Relaxed structures: amorphous SiO2/HfO2 with an oxide layer of 75% Ge and 25% Ga

Each slab has the added oxide between SiO2 below and HfO2 above. Learned potentials melted, quenched and relaxed it. DFT then relaxed only its middle, for up to 12 steps.

A slab (Ga2Ge6Hf24O111Si24), relaxed in r2SCAN:
167
Lattice="10.5 0 0 0 10.5 0 0 0 29" pbc="T T F"
O 6.931 1.698 5.166
O 6.355 4.455 5.395
O 7.755 9.486 5.39
O 8.863 3.273 5.515
O 6.727 7.056 5.665
Si 7.271 3.165 5.81
O 9.401 7.14 5.753
Si 6.895 0.259 5.967
O 0.881 2.665 6.003
O 5.298 10.439 5.97
O 4.234 6.1 6.08
Si 8.002 7.991 6.052
Si 5.842 5.8 6.211
O 1.516 6.285 6.219
O 3.029 1.208 6.588
O 3.01 3.944 6.61
Si 10.006 3.238 6.652
Si 2.876 5.554 6.804
Si 10.464 6.344 6.759
Si 2.219 2.569 6.922
O 10.113 4.796 7.098
Si 4.367 0.51 7.173
O 7.133 3.147 7.423
O 7.339 0.576 7.526
O 8.03 8.326 7.636
O 6.109 5.636 7.798
O 9.803 2.257 7.971
O 5.075 1.674 8.076
O 4.183 9.731 8.135
O 10.271 7.116 8.183
Si 6.678 1.872 8.293
O 2.779 5.827 8.403
O 1.797 2.549 8.502
Si 8.895 7.682 8.841
O 0.796 0.163 8.904
Si 0.411 1.732 9.013
Si 6.197 6.454 9.201
O 5.068 7.632 9.177
O 2.238 8.501 9.384
Si 3.89 8.773 9.391
O 7.75 6.857 9.595
O 7.303 2.082 9.755
O 9.799 8.683 9.809
Si 0.84 9.298 9.8
Si 2.643 5.345 9.968
O 10.037 1.945 10.391
O 3.631 4.087 10.432
O 5.936 5.406 10.389
O 1.171 5.153 10.659
Si 8.465 1.711 10.838
O 4.243 9.561 10.763
O 3.515 6.381 10.926
O 8.185 0.142 11.148
Si 4.609 5.16 11.254
O 1.085 9.705 11.348
O 8.193 2.608 12.159
Si 0.84 5.41 12.252
Si 4.66 9.405 12.308
O 6.22 8.91 12.411
O 9.757 5.294 12.568
O 1.362 6.912 12.57
Ge 7.702 9.814 12.613
O 5.006 4.971 12.773
Ge 0.185 9.693 12.816
O 9.148 8.865 12.945
O 4.524 0.347 13.042
O 3.707 8.293 12.996
O 10.486 0.908 13.185
O 1.574 4.351 13.255
Si 2.283 7.804 13.577
Ge 7.534 2.403 13.764
O 7.74 6.636 13.811
O 7.435 0.512 13.856
O 3.185 2.454 13.886
Si 8.881 5.497 13.937
Ga 6.217 5.625 13.934
O 1.335 9.075 13.977
Si 4.509 1.558 14.107
O 5.8 2.538 14.056
O 7.744 4.243 14.153
Si 2.067 3.428 14.486
Ge 10.25 1.296 14.855
O 2.465 6.906 14.902
O 9.989 5.658 15.145
O 8.675 2.094 15.215
O 0.853 2.575 15.23
O 5.22 6.055 15.349
O 4.353 1.011 15.635
O 9.875 10.291 15.691
O 2.495 4.301 15.794
O 3.981 8.724 15.802
Hf 1.139 6.142 16.191
Ga 8.032 0.509 16.336
O 6.6 9.763 16.289
Ge 4.313 7.077 16.358
Ge 4.851 10.072 16.435
O 3.051 6.272 17.339
O 0.81 7.682 17.435
O 10.168 1.372 17.637
Hf 0.151 9.586 17.606
O 7.554 1.769 17.672
Hf 3.371 4.006 17.758
O 5.248 4.889 17.799
O 5.335 7.475 17.798
O 8.572 9.881 17.844
O 8.249 7.29 17.932
O 0.938 5.059 17.951
O 1.918 10.302 17.999
Hf 10.393 3.249 18.083
O 4.853 2.528 18.166
O 4.827 10.096 18.174
O 1.867 2.706 18.252
O 8.698 4.378 18.331
Hf 6.904 8.716 18.295
Hf 6.697 3.571 18.377
Hf 8.591 0.82 19.403
Hf 1.517 1.066 19.436
Hf 5.013 6.189 19.45
Hf 1.725 6.487 19.351
Hf 5.182 1.031 19.505
O 3.222 4.946 19.528
Hf 8.457 6.146 19.464
O 10.346 10.197 19.59
O 6.909 10.213 19.713
O 6.705 4.985 19.814
O 10.235 2.411 19.924
O 10.33 6.963 19.944
O 6.847 2.277 19.985
O 3.341 7.497 19.952
O 6.754 7.479 19.98
O 3.344 1.605 20.075
O 1.567 0.989 21.625
O 5.07 0.989 21.624
O 8.565 0.983 21.622
O 1.561 6.237 21.622
O 5.068 6.24 21.619
O 8.57 6.233 21.62
O 1.568 3.514 21.813
O 5.067 3.515 21.81
O 8.567 3.509 21.816
O 1.567 8.764 21.814
O 5.067 8.766 21.811
O 8.569 8.76 21.813
Hf 3.317 2.398 22.105
Hf 6.816 2.396 22.106
Hf 10.317 2.395 22.105
Hf 3.315 7.649 22.103
Hf 6.816 7.647 22.101
Hf 10.317 7.644 22.106
Hf 1.567 4.981 23.204
Hf 5.067 4.982 23.201
Hf 8.567 4.981 23.205
Hf 1.567 10.231 23.206
Hf 5.068 10.232 23.205
Hf 8.567 10.229 23.205
O 3.317 1.023 23.576
O 6.817 1.023 23.58
O 10.315 1.021 23.576
O 3.318 3.833 23.631
O 6.814 3.833 23.631
O 10.318 3.83 23.631
O 3.315 6.273 23.572
O 6.816 6.274 23.572
O 10.314 6.271 23.581
O 3.318 9.081 23.632
O 6.816 9.081 23.628
O 10.318 9.08 23.633

A slab (Ga2Ge6Hf24O111Si24), relaxed in r2SCAN:
167
Lattice="10.5 0 0 0 10.5 0 0 0 29" pbc="T T F"
O 0.493 5.216 5.096
O 2.573 7.153 5.283
O 10.473 7.84 5.538
O 10.097 2.412 5.699
Si 1.056 6.641 5.721
O 5.292 7.533 5.803
O 3.752 9.564 5.835
O 7.954 8.522 5.949
Si 0.107 3.94 6.088
Si 3.743 7.962 6.136
O 7.368 5.939 6.163
O 5.491 1.182 6.302
Si 6.806 7.455 6.419
O 10.063 10.273 6.426
Si 9.496 8.738 6.491
O 2.925 1.389 6.574
Si 4.159 0.345 6.728
O 8.011 1.134 6.835
Si 9.605 1.288 6.807
O 1.523 3.655 6.792
O 6.892 3.44 6.956
O 9.396 4.462 7.025
Si 6.64 1.864 7.233
Si 7.82 4.749 7.189
O 1.114 6.364 7.313
Si 2.595 2.684 7.465
O 3.295 7.754 7.7
O 3.906 3.559 7.784
O 6.683 7.696 8.03
O 9.544 8.254 8.052
O 10.08 1.79 8.301
O 5.128 5.672 8.252
O 4.412 10.347 8.264
Si 2.109 6.927 8.445
O 7.615 5.301 8.707
O 6.284 1.548 8.798
O 2.072 2.208 8.901
Si 4.027 4.717 8.905
Si 6.416 6.373 8.915
O 2.691 5.599 9.142
Si 0.727 1.407 9.348
Si 10.496 8.758 9.316
O 0.645 10.273 9.337
Si 5.334 0.392 9.466
O 1.317 7.836 9.468
O 6.041 9.646 10.227
O 6.156 6.826 10.438
O 4.336 4.295 10.475
O 4.429 1.129 10.581
O 9.664 8.463 10.664
O 0.426 2.119 10.753
Ge 5.708 8.288 11.294
O 3.997 8.052 11.712
O 9.578 0.264 11.996
O 6.546 1.741 12.039
Si 4.941 1.444 12.071
Si 10.26 1.702 12.138
Si 4.247 4.296 12.102
Ge 10.229 9.169 12.164
O 1.491 9.41 12.213
O 9.007 2.632 12.557
O 4.21 2.768 12.61
O 5.578 5.021 12.703
O 6.715 8.428 12.674
Ge 2.742 8.394 12.887
O 3.01 4.916 12.951
O 4.573 0.267 13.09
Si 7.634 2.064 13.18
O 0.914 1.748 13.258
O 1.768 7.035 13.424
O 9.442 8.467 13.49
Si 6.445 4.859 14.049
O 7.125 3.337 14.095
O 7.783 0.758 14.152
Si 2.386 5.747 14.189
O 7.493 6.055 14.179
Hf 7.695 8.005 14.295
O 3.373 8.89 14.467
Si 1.03 1.297 14.793
Hf 4.02 0.275 14.993
O 0.605 10.263 15.051
O 2.566 1.509 15.24
O 1.353 5.051 15.238
O 5.917 8.465 15.334
O 5.619 4.684 15.45
O 3.435 6.25 15.393
O 5.609 1.399 15.605
O 10.488 2.201 15.622
O 9.569 7.282 15.627
Ge 7.253 0.528 15.838
Ga 6.311 3.161 16.116
Hf 4.354 7.856 16.249
O 8.163 9.51 16.154
O 9.107 4.532 16.334
Hf 0.089 8.94 16.396
O 7.859 2.065 16.525
Si 9.183 6.129 16.666
O 1.673 7.83 16.756
O 3.81 9.732 16.796
Ge 10.15 3.239 16.897
Hf 1.859 5.847 17.057
O 7.712 6.541 17.194
O 6.553 0.226 17.705
O 0.972 3.975 17.854
O 10.334 6.263 17.856
O 1.011 10.434 17.904
O 6.441 3.612 17.966
O 5.615 7.734 18.018
O 3.43 6.252 18.221
O 9.551 8.764 18.182
Hf 7.463 8.892 18.274
Ga 2.765 10.046 18.292
O 9.525 2.356 18.357
Hf 7.452 1.829 18.598
Hf 7.056 5.407 18.776
O 3.684 0.913 19.126
O 8.392 0.16 19.388
O 8.566 4.456 19.54
O 3.172 8.773 19.533
Hf 10.354 0.253 19.569
Hf 4.437 7.322 19.633
O 8.042 7.326 19.591
Hf 10.009 7.325 19.716
Hf 10.426 3.823 19.772
Ge 4.982 0.329 20.058
O 5.887 9.27 20.101
O 6.115 1.711 20.16
O 0.67 5.637 20.236
O 5.777 5.75 20.185
O 0.672 1.998 20.273
O 0.508 9.001 20.284
O 4.717 0.306 21.892
O 9.968 0.303 21.888
O 4.718 3.81 21.894
O 9.969 3.804 21.884
O 4.717 7.306 21.895
O 9.966 7.303 21.885
O 1.997 0.302 22.092
O 7.247 0.302 22.078
O 1.999 3.801 22.088
O 7.248 3.802 22.079
O 1.998 7.304 22.09
O 7.244 7.3 22.086
Hf 0.885 2.052 22.373
Hf 6.133 2.052 22.369
Hf 6.13 5.55 22.377
Hf 0.885 5.552 22.37
Hf 0.884 9.051 22.373
Hf 6.132 9.052 22.372
Hf 3.472 0.302 23.48
Hf 8.718 0.3 23.47
Hf 3.47 3.802 23.481
Hf 8.72 3.799 23.469
Hf 3.47 7.302 23.482
Hf 8.721 7.299 23.471
O 4.768 2.055 23.846
O 10.016 2.055 23.844
O 10.016 5.55 23.841
O 10.017 9.048 23.844
O 7.574 2.05 23.893
O 2.325 2.052 23.905
O 7.575 5.548 23.899
O 2.324 5.553 23.901
O 4.767 5.553 23.856
O 2.326 9.053 23.904
O 4.769 9.055 23.85
O 7.576 9.053 23.894

A slab (Ga2Ge6Hf24O111Si24), relaxed in r2SCAN:
167
Lattice="10.5 0 0 0 10.5 0 0 0 29" pbc="T T F"
O 1.396 0.926 5.274
O 4.021 1.155 5.316
O 2.792 8.955 5.321
O 6.609 2.054 5.47
O 0.823 3.657 5.58
Si 2.76 0.124 5.734
O 9.337 1.757 5.721
O 4.731 3.863 5.844
O 4.261 6.503 5.771
Si 0.438 2.083 5.964
Si 5.057 2.26 6.002
O 1.676 6.366 6.169
Si 2.963 7.455 6.152
O 9.622 5.495 6.381
Si 7.914 2.068 6.475
Si 0.707 5.04 6.518
Si 5.08 5.308 6.569
O 6.716 5.609 6.582
O 8.079 3.522 7.179
Si 8.201 5.135 7.151
O 2.84 0.066 7.354
O 0.707 1.94 7.546
O 5.08 1.998 7.615
O 3.342 8.028 7.629
O 7.493 1.018 7.665
O 5.368 9.921 7.928
O 1.086 4.467 8.03
O 4.499 5.243 8.099
Si 3.788 9.513 8.122
Si 6.01 0.874 8.344
O 8.447 5.785 8.608
Si 0.792 3.009 8.749
O 8.792 8.463 9.295
O 9.852 3.035 9.48
Si 4.641 5.535 9.681
Si 8.778 6.882 9.683
O 3.632 9.465 9.756
O 9.465 0.462 9.85
O 5.949 1.19 9.941
O 1.856 2.572 9.89
O 4.61 7.102 10.041
O 10.293 6.499 10.093
O 3.358 4.846 10.38
O 5.967 4.944 10.424
Si 9.39 9.477 10.436
Si 9.494 1.9 10.577
Si 4.506 8.541 10.771
O 7.731 6.756 10.905
O 0.361 8.925 10.893
O 6.009 9.054 11.022
O 8.118 2.309 11.226
Si 0.365 7.362 11.326
O 1.937 6.863 11.434
Si 1.434 2.801 11.465
Si 5.705 1.389 11.553
O 1.092 4.401 11.613
Si 2.439 5.26 11.612
Si 6.81 5.652 11.62
O 0.136 1.902 11.736
O 8.488 9.391 11.761
O 4.241 0.875 11.946
O 5.906 2.864 12.268
O 3.909 8.441 12.296
Si 6.972 9.454 12.281
O 6.699 0.523 12.52
O 2.613 2.694 12.524
O 7.917 4.725 12.456
O 9.977 7.11 12.591
Ge 7.597 2.968 12.756
O 5.927 6.326 12.79
O 3.266 5.557 12.992
Ge 2.946 7.279 13.114
O 2.11 0.246 13.194
Si 3.282 1.355 13.183
O 6.655 8.637 13.627
Ga 9.164 6 13.688
O 8.74 2.537 13.999
O 1.626 7.727 14.027
Si 6.421 7.119 14.173
O 3.865 1.687 14.626
O 10.292 5.045 14.613
Hf 1.452 9.659 14.623
O 7.792 6.501 14.703
O 9.915 9.587 14.659
O 6.426 2.558 15.157
O 5.32 6.96 15.351
Ge 8.066 2.437 15.638
O 3.136 9.113 15.564
O 0.962 0.524 16.122
O 0.344 3.018 16.109
Ge 10.069 4.552 16.248
Ge 9.784 10.335 16.215
Hf 4.865 2.184 16.357
O 5.529 0.148 16.476
O 8.484 0.982 16.55
O 8.389 3.865 16.678
Ge 4.073 9.795 16.799
Ga 5.476 6.026 16.917
O 3.167 3.38 17.01
O 5.526 4.191 17.164
O 3.291 0.856 17.4
Hf 1.529 2.154 17.403
O 10.395 5.821 17.356
O 9.948 9.132 17.425
O 3.94 6.164 18.013
O 6.951 6.095 18.101
O 6.003 2.084 18.22
O 3.761 9.057 18.376
O 7.162 9.14 18.502
O 0.376 0.946 18.64
O 0.518 3.542 18.741
Hf 7.045 3.96 18.654
Hf 3.685 4.162 18.819
Hf 7.11 0.509 19.108
O 8.234 2.333 19.223
Hf 0.137 5.885 19.305
O 1.377 7.612 19.275
Hf 0.063 9.212 19.265
O 2.846 2.397 19.367
Hf 3.535 0.535 19.474
Hf 3.469 7.327 19.542
Hf 7.231 7.486 19.519
O 9.328 7.558 19.624
Hf 10.084 2.252 19.843
O 2.205 5.224 19.84
O 5.445 4.389 19.867
O 8.881 4.815 19.904
O 5.397 0.047 20.012
O 1.922 10.05 20.042
O 8.961 10.375 20.021
O 5.337 7.608 20.064
O 0.161 1.027 21.584
O 3.671 1.027 21.587
O 7.161 1.028 21.587
O 0.165 6.279 21.584
O 3.669 6.276 21.585
O 7.163 6.278 21.585
O 0.165 3.748 21.773
O 3.667 3.746 21.776
O 7.169 3.748 21.777
O 0.161 8.999 21.788
O 3.665 8.998 21.785
O 7.159 8.997 21.786
Hf 1.917 4.862 22.062
Hf 5.418 4.864 22.062
Hf 8.917 4.862 22.064
Hf 1.913 10.11 22.069
Hf 5.413 10.114 22.074
Hf 8.91 10.111 22.071
Hf 0.163 2.275 23.168
Hf 3.665 2.275 23.169
Hf 7.165 2.276 23.171
Hf 0.162 7.521 23.174
Hf 3.663 7.522 23.174
Hf 7.16 7.522 23.175
O 1.913 0.976 23.541
O 8.91 0.976 23.543
O 1.913 6.222 23.54
O 5.414 6.224 23.544
O 8.914 6.224 23.542
O 5.414 0.979 23.55
O 1.914 3.417 23.587
O 5.416 3.422 23.589
O 8.918 3.42 23.593
O 1.913 8.665 23.596
O 5.41 8.669 23.603
O 8.909 8.666 23.598

A slab (Ga2Ge6Hf24O111Si24), relaxed in r2SCAN:
167
Lattice="10.5 0 0 0 10.5 0 0 0 29" pbc="T T F"
O 1.267 0.123 5.305
O 0.49 7.967 5.409
O 6.557 0.323 5.499
O 2.345 2.781 5.477
O 9.202 10.196 5.546
O 3.813 0.568 5.617
O 9.549 5.747 5.797
Si 2.338 1.19 5.934
O 5.148 8.707 5.906
Si 0.176 9.542 5.877
O 1.743 5.409 5.962
O 7.135 4.186 6.123
O 4.388 4.452 6.19
Si 0.481 6.482 6.195
O 7.004 6.656 6.218
Si 5.132 10.328 6.162
Si 2.765 4.144 6.332
Si 7.849 10.387 6.43
Si 8.097 5.47 6.498
Si 6.256 7.944 6.837
Si 5.749 4.013 7.013
O 7.51 8.94 7.101
O 1.971 1.234 7.518
O 0.181 9.492 7.491
O 5.652 2.505 7.567
O 7.8 0.941 7.692
O 5.297 0.058 7.788
O 0.517 6.892 7.769
O 2.685 3.723 7.902
O 8.501 5.274 8.074
O 5.387 7.601 8.168
Si 6.307 1.23 8.339
O 5.978 4.854 8.404
Si 2.272 2.344 8.647
Si 0.326 8.301 8.559
Si 7.312 5.355 9.217
O 1.637 8.703 9.43
O 3.494 1.793 9.559
O 9.609 8.051 9.61
O 1.063 2.542 9.729
Si 5.484 7.438 9.734
O 6.724 1.501 9.9
O 6.989 6.815 9.884
O 5.302 8.955 10.228
O 8.677 10.304 10.171
O 4.378 6.365 10.3
O 9.185 2.431 10.597
O 7.587 4.521 10.577
Si 8.106 1.201 10.757
Si 9.294 9.004 10.895
Si 0.163 2.912 11.022
O 4.644 3.622 10.96
Si 1.585 8.571 11.048
Si 3.977 2.137 11.064
O 1.353 6.989 11.293
Si 4.373 5.174 11.418
O 0.501 4.436 11.468
O 4.774 0.848 11.62
O 0.243 9.357 11.577
O 2.854 9.267 11.711
Ge 4.562 9.613 11.654
O 2.719 2.351 12.061
Si 7.143 4.812 12.118
O 8.37 8.379 12.073
O 2.968 5.196 12.198
Si 1.407 5.639 12.16
O 8.029 0.878 12.341
O 5.695 5.525 12.3
O 0.299 2.061 12.557
O 7.076 3.362 12.803
O 5.389 8.67 12.8
O 8.21 5.743 12.915
Si 1.83 2.075 13.354
Ge 8.196 7.38 13.483
Ga 9.252 1.248 13.583
O 0.829 5.955 13.616
O 2.144 0.64 13.995
O 5.734 1.477 14.146
Si 6.691 2.773 14.263
O 1.855 3.227 14.447
Ga 5.093 7.986 14.427
O 1.54 8.48 14.374
O 6.971 7.731 14.716
O 10.057 0.142 14.845
O 8.189 2.252 14.808
O 4.403 6.394 14.841
O 9.385 7.609 14.773
Ge 0.593 7.064 14.982
O 5.949 3.92 15.109
Ge 1.267 10.073 15.066
O 4.564 9.445 15.352
Ge 5.585 0.335 15.481
O 7.293 10.373 15.78
Ge 5.037 5.187 15.918
O 0.47 5.56 16.088
Hf 1.306 3.675 16.307
O 10.376 2.388 16.357
Hf 7.885 8.407 16.55
Hf 8.791 1.245 16.653
O 4.782 1.277 16.684
O 3.486 4.739 16.72
O 0.61 7.856 16.657
O 1.907 10.239 16.735
O 6.184 5.735 17.11
O 9.007 9.814 17.535
O 7.542 2.261 17.669
O 2.232 2.508 17.697
O 6.355 8.674 17.681
O 8.591 6.832 17.767
Hf 0.034 6.253 17.998
Hf 3.466 0.907 18.104
Hf 1.899 8.59 18.06
O 0.276 4.301 18.293
O 2.097 6.632 18.418
O 3.7 9.362 18.649
Hf 3.632 5.163 18.738
O 4.909 3.629 18.821
Hf 6.786 6.194 19.003
O 10.1 1.15 19.136
O 4.864 6.64 19.233
O 0.261 8.409 19.157
O 5.121 0.889 19.301
Hf 6.44 2.563 19.277
Hf 1.021 2.624 19.37
Hf 5.76 9.463 19.41
Hf 9.366 9.912 19.523
O 7.522 0.417 19.832
O 2.276 1.043 19.809
O 7.396 4.391 19.782
O 2.344 4.186 19.912
O 7.413 8.015 19.891
O 0.924 2.572 21.489
O 6.17 2.578 21.494
O 0.915 6.076 21.493
O 6.167 6.072 21.48
O 0.917 9.566 21.495
O 6.17 9.568 21.488
O 3.448 2.57 21.688
O 8.696 2.574 21.683
O 3.441 6.072 21.681
O 8.694 6.074 21.692
O 3.445 9.57 21.683
O 8.695 9.575 21.696
Hf 2.332 0.82 21.974
Hf 7.583 0.824 21.978
Hf 2.331 4.321 21.972
Hf 7.58 4.325 21.973
Hf 2.327 7.821 21.977
Hf 7.582 7.823 21.973
Hf 4.916 2.571 23.077
Hf 10.167 2.574 23.072
Hf 4.918 6.071 23.064
Hf 10.165 6.073 23.08
Hf 4.916 9.569 23.07
Hf 10.168 9.573 23.082
O 0.961 0.823 23.445
O 6.209 0.821 23.446
O 0.96 4.325 23.445
O 6.21 4.328 23.445
O 6.209 7.818 23.441
O 3.77 0.819 23.501
O 9.021 0.83 23.506
O 3.769 4.323 23.498
O 9.018 4.322 23.502
O 0.959 7.824 23.455
O 3.769 7.821 23.497
O 9.018 7.824 23.507

A slab (Ga2Ge6Hf24O111Si24), relaxed in r2SCAN:
167
Lattice="10.5 0 0 0 10.5 0 0 0 29" pbc="T T F"
O 7.506 3.908 5.099
O 5.923 6.235 5.289
O 10.264 2.8 5.377
Si 8.931 3.667 5.886
O 4.933 3.802 5.933
Si 6.281 4.722 5.861
O 3.517 6.931 5.918
O 5.306 8.948 5.931
O 1.143 0.468 6.007
O 2.437 2.69 6.013
O 4.754 1.205 6.225
O 9.44 5.187 6.196
Si 5.055 7.336 6.155
Si 0.943 2.064 6.292
O 1.452 8.335 6.413
Si 3.985 2.627 6.562
O 1.377 5.684 6.738
Si 2.263 7.018 6.921
Si 4.836 10.209 6.89
Si 1.723 9.815 6.992
O 8.547 2.899 7.268
O 3.308 9.922 7.317
O 6.855 5.044 7.35
Si 10.419 5.594 7.417
O 5.298 7.05 7.742
O 0.447 2.175 7.862
O 3.798 2.827 8.166
O 10.167 6.987 8.193
O 5.816 10.239 8.195
Si 6.586 6.3 8.334
Si 9.658 3 8.447
O 7.691 7.498 8.399
O 1.031 9.946 8.414
O 2.628 7.058 8.502
O 10.247 4.505 8.599
Si 9.052 7.483 9.223
Si 5.918 0.5 9.603
O 9.581 8.927 9.64
O 6.933 1.776 9.676
Si 3.988 2.72 9.83
O 9.356 2.428 9.901
O 6.312 5.962 9.852
Si 0.627 9.42 9.89
O 4.518 1.188 9.972
Si 2.319 6.917 10.072
O 4.853 4.023 10.212
O 1.802 8.416 10.393
O 9.046 6.491 10.499
O 1.151 5.929 10.684
O 3.711 6.416 10.662
O 6.399 9.891 10.677
Si 8.033 2.198 10.788
Si 5.074 5.537 10.791
O 2.996 2.707 11.179
O 0.296 10.127 11.345
Si 10.274 6.216 11.523
O 7.803 3.522 11.687
O 8.155 0.985 11.834
Si 7.309 10.115 11.996
O 8.409 8.973 12.208
O 5.556 5.869 12.262
O 0.062 7.581 12.362
Si 10.016 9.112 12.389
O 9.788 5.043 12.534
Si 3.587 2.467 12.714
O 3.917 0.869 12.87
Si 8.551 4.09 13.014
O 4.924 3.261 13.152
O 6.337 10.215 13.268
Ga 5.507 4.897 13.75
O 2.448 2.89 13.833
O 4.152 8.871 13.801
Si 4.791 10.358 13.757
O 9.194 2.873 13.917
O 10.254 9.666 13.882
O 7.443 4.79 13.993
O 3.474 5.51 14.326
Hf 4.064 7.346 14.998
O 2.052 0.086 15.082
Ge 2.831 4.017 15.12
O 5.866 6.45 15.098
O 9.365 6.815 15.087
O 1.635 7.632 15.115
Ge 0.904 9.299 15.096
O 5.014 0.428 15.281
O 1.145 4.829 15.502
Ge 8.882 2.738 15.627
Ge 0.427 6.44 15.712
Hf 7.722 6.006 15.882
O 7.399 1.895 15.992
O 4.42 3.875 16.031
Ge 6.481 0.427 16.2
Ga 1.577 1.29 16.313
O 8.704 4.337 16.308
O 7.538 9.565 16.403
O 10.353 2.248 16.511
O 2.258 2.928 16.594
O 0.101 9.318 16.625
O 4.042 8.166 16.751
O 0.263 6.155 17.471
Hf 0.728 4.08 17.568
O 7.997 6.838 17.705
O 5.734 0.364 17.843
Ge 4.248 4.121 17.78
O 2.206 0.39 17.904
O 2.675 5.012 18.017
O 5.613 5.203 17.952
Hf 7.901 9.207 18.35
O 9.333 0.43 18.446
Hf 4.181 9.132 18.454
Hf 0.53 9.537 18.543
O 2.077 8.288 18.747
O 6.124 8.351 18.706
O 9.552 4.066 18.753
O 4.247 2.672 18.879
O 1.052 2.748 19.14
Hf 9.339 6.123 19.208
O 9.562 8.269 19.154
O 7.572 2.557 19.54
Hf 5.847 6.456 19.5
Hf 6.031 1.412 19.585
Hf 2.522 1.515 19.579
Hf 9.479 2.07 19.568
Hf 2.523 6.462 19.566
O 4.16 7.711 19.813
O 4.149 0.192 19.989
O 0.718 5.66 20.029
O 7.349 10.402 20.011
O 0.835 0.31 20.113
O 4.175 5.302 20.1
O 7.614 5.624 20.087
O 2.416 1.372 21.691
O 5.917 1.377 21.691
O 9.417 1.371 21.692
O 2.415 6.62 21.675
O 5.912 6.624 21.675
O 9.418 6.62 21.678
O 2.416 4.09 21.876
O 5.917 4.095 21.878
O 9.42 4.091 21.874
O 2.415 9.345 21.883
O 5.917 9.349 21.886
O 9.415 9.345 21.882
Hf 0.668 5.207 22.157
Hf 4.166 5.207 22.157
Hf 7.669 5.207 22.155
Hf 0.666 10.459 22.174
Hf 4.166 10.459 22.173
Hf 7.667 10.461 22.176
Hf 2.416 2.622 23.274
Hf 5.918 2.625 23.273
Hf 9.418 2.625 23.273
Hf 2.415 7.866 23.264
Hf 5.915 7.867 23.264
Hf 9.415 7.869 23.266
O 0.669 1.325 23.65
O 4.167 1.325 23.649
O 0.669 6.571 23.634
O 4.164 6.57 23.632
O 7.664 6.572 23.628
O 7.667 1.327 23.65
O 0.666 3.769 23.692
O 4.165 3.768 23.69
O 7.67 3.77 23.688
O 0.664 9.013 23.696
O 4.164 9.011 23.694
O 7.666 9.013 23.697
